Relaxed surfaces of Be2MgSe3 (Cmc21)

Miller indices refer to the conventional cell with roughly a = 11.5 Å, b = 6.6 Å, c = 6.2 Å. A slab's termination, or an adsorbate's site, needn't be the most stable one. Unless it was free, the lattice is the bulk crystal's, which may come from another functional.

A (100) slab (8 Be, 4 Mg and 12 Se atoms), relaxed in r2SCAN+rVV10:
24
Lattice="6.1997 0 0 0 6.6398 0 0 0 24.3346" pbc="T T F"
Se 5.314 2.3 7.077
Se 2.214 4.34 7.077
Be 3.309 2.637 7.745
Be 0.209 4.003 7.745
Mg 6.095 1.172 9.21
Mg 2.995 5.467 9.21
Se 2.477 1.344 9.306
Se 5.577 5.296 9.306
Be 3.069 2.254 11.294
Be 6.169 4.386 11.294
Se 5.319 2.313 11.399
Se 2.22 4.326 11.399
Se 2.22 1.006 12.935
Se 5.319 5.633 12.935
Be 6.169 1.066 13.041
Be 3.069 5.574 13.041
Se 5.577 1.976 15.028
Se 2.477 4.664 15.028
Mg 2.995 2.147 15.124
Mg 6.095 4.492 15.124
Be 0.209 0.683 16.589
Be 3.309 5.957 16.589
Se 2.214 1.02 17.257
Se 5.314 5.62 17.257

A (110) slab (8 Be, 4 Mg and 12 Se atoms), relaxed in r2SCAN+rVV10 with the first 8 atoms held:
24
Lattice="6.1997 0 0 0 6.6409 0 0 0 24.3134" pbc="T T F"
Se 2.251 3.635 11.186
Be 0.006 3.81 11.203
Mg 3.058 6.063 11.244
Se 5.614 5.971 11.403
Se 5.351 2.64 12.911
Be 3.106 2.742 13.053
Be 0.006 0.584 13.175
Se 2.251 0.686 13.317
Se 5.364 5.993 7.079
Se 2.257 3.966 7.49
Be 3.358 5.785 7.781
Be 0.168 4.295 7.868
Se 2.519 0.685 9.069
Mg 6.148 0.563 9.17
Be 3.088 2.877 9.231
Se 5.351 2.998 9.287
Se 2.533 3.985 14.827
Mg 6.166 3.887 15.052
Be 3.05 6.174 15.082
Se 5.335 6.331 15.05
Be 0.252 0.867 16.524
Mg 3.323 2.404 16.676
Se 2.222 0.196 17.023
Se 5.728 2.725 17.281

A (310) slab (16 Be, 8 Mg and 24 Se atoms), relaxed in r2SCAN+rVV10:
48
Lattice="6.1997 0 0 0 11.5011 0 0 0 25.6484" pbc="T T F"
Se 2.647 6.928 7.022
Se 2.269 2.662 7.064
Se 2.252 10.555 7.431
Mg 0.273 6.812 7.644
Be 0.312 2.741 7.789
Be 0.211 10.619 7.905
Se 5.315 0.964 8.149
Be 2.984 0.967 8.287
Mg 2.997 4.752 8.309
Be 2.997 8.674 8.346
Se 5.588 4.58 8.506
Se 5.301 8.864 8.532
Se 2.469 1.161 10.498
Se 2.204 8.419 10.468
Mg 6.105 1.007 10.637
Be 6.168 8.569 10.611
Be 6.176 4.79 10.7
Se 2.219 4.801 10.812
Se 5.301 6.699 11.47
Be 3.048 6.71 11.623
Be 3.048 2.937 11.73
Mg 2.997 10.491 11.738
Se 5.297 3.091 11.857
Se 5.56 10.331 11.86
Se 2.197 2.665 13.792
Se 2.461 6.927 13.789
Be 6.148 2.819 13.919
Mg 6.097 6.766 13.911
Be 6.147 10.548 14.026
Se 2.201 10.558 14.179
Se 5.319 0.955 14.837
Be 3.076 0.966 14.949
Mg 3.005 4.75 15.011
Be 3.069 8.688 15.037
Se 5.568 4.595 15.15
Se 5.304 8.838 15.18
Se 2.488 1.177 17.142
Se 2.201 8.393 17.116
Mg 6.097 1.004 17.34
Be 6.097 8.583 17.303
Be 6.084 4.789 17.361
Se 2.215 4.792 17.499
Be 3.31 6.638 17.744
Be 3.412 3.015 17.859
Mg 3.373 10.446 18.005
Se 5.352 6.702 18.217
Se 5.369 3.094 18.584
Se 5.747 10.329 18.626

A (010) slab (16 Be, 8 Mg and 24 Se atoms), relaxed in r2SCAN+rVV10:
48
Lattice="6.1997 0 0 0 11.503 0 0 0 25.6082" pbc="T T F"
Se 5.353 2.148 7.057
Se 5.353 9.355 7.057
Se 5.738 5.751 7.35
Mg 3.304 5.751 7.723
Be 3.405 1.927 7.773
Be 3.405 9.575 7.773
Se 2.466 0 8.144
Mg 6.055 0 8.212
Be 6.098 3.793 8.347
Be 6.098 7.71 8.347
Se 2.213 3.598 8.491
Se 2.213 7.905 8.491
Se 5.312 3.628 10.476
Se 5.312 7.875 10.476
Be 3.076 3.775 10.578
Be 3.076 7.728 10.578
Mg 3.006 0 10.699
Se 5.574 0 10.787
Se 2.477 5.751 11.46
Mg 6.115 5.751 11.633
Be 6.145 1.965 11.717
Be 6.145 9.538 11.717
Se 2.194 2.137 11.824
Se 2.194 9.366 11.824
Se 5.294 2.137 13.784
Se 5.294 9.366 13.784
Be 3.045 1.965 13.891
Be 3.045 9.538 13.891
Mg 3.015 5.751 13.976
Se 5.577 5.751 14.149
Se 2.474 0 14.821
Mg 6.106 0 14.91
Be 6.176 3.775 15.03
Be 6.176 7.728 15.03
Se 2.213 3.628 15.132
Se 2.213 7.875 15.132
Se 5.313 3.598 17.118
Se 5.313 7.905 17.118
Be 2.998 3.793 17.262
Be 2.998 7.71 17.262
Mg 2.955 0 17.396
Se 5.566 0 17.464
Be 0.305 1.927 17.835
Be 0.305 9.575 17.835
Mg 0.204 5.751 17.885
Se 2.638 5.751 18.259
Se 2.254 2.148 18.551
Se 2.254 9.355 18.551

A (110) slab (8 Be, 4 Mg and 12 Se atoms), relaxed in r2SCAN+rVV10:
24
Lattice="6.1997 0 0 0 6.6409 0 0 0 23.9263" pbc="T T F"
Se 2.204 0.223 7.062
Se 5.683 2.732 7.228
Mg 3.224 2.431 7.6
Be 0.224 0.761 7.651
Se 5.303 5.971 8.859
Be 3.027 6.087 8.959
Be 6.167 3.883 9.069
Se 2.215 4.022 9.308
Se 2.463 0.692 10.785
Mg 6.094 0.571 10.98
Be 3.057 2.858 11.029
Se 5.308 3.014 10.982
Se 2.208 3.632 12.944
Be 6.157 3.787 12.897
Mg 2.994 6.074 12.947
Se 5.563 5.953 13.141
Se 5.315 2.623 14.618
Be 3.067 2.762 14.857
Be 6.127 0.558 14.968
Se 2.203 0.674 15.067
Mg 0.124 4.214 16.327
Be 3.323 5.885 16.275
Se 2.583 3.913 16.699
Se 5.304 6.422 16.865

A (100) slab (12 Be, 6 Mg and 18 Se atoms), relaxed in r2SCAN+rVV10 with the first 20 atoms held:
36
Lattice="6.1997 0 0 0 6.6398 0 0 0 30.086" pbc="T T F"
Be 3.106 2.252 11.263
Be 0.006 4.388 11.263
Se 5.351 2.324 11.423
Se 2.251 4.316 11.423
Se 2.251 0.996 12.911
Se 5.351 5.644 12.911
Be 0.006 1.068 13.071
Be 3.106 5.572 13.071
Se 5.614 1.976 15.043
Mg 3.058 2.159 15.043
Mg 6.157 4.481 15.043
Se 2.515 4.664 15.043
Be 0.006 1.068 17.015
Be 3.106 5.572 17.015
Se 2.251 0.996 17.175
Se 5.351 5.644 17.175
Se 5.351 2.324 18.663
Se 2.251 4.316 18.663
Be 3.106 2.252 18.823
Be 0.006 4.388 18.823
Se 5.358 2.294 7.084
Se 2.258 4.346 7.084
Be 3.352 2.639 7.738
Be 0.252 4.001 7.738
Mg 6.126 1.182 9.231
Mg 3.026 5.458 9.231
Se 2.514 1.34 9.292
Se 5.614 5.3 9.292
Se 2.514 1.34 20.794
Se 5.614 5.3 20.794
Mg 6.126 1.182 20.855
Mg 3.026 5.458 20.855
Be 3.352 2.639 22.348
Be 0.252 4.001 22.348
Se 5.358 2.294 23.002
Se 2.258 4.346 23.002
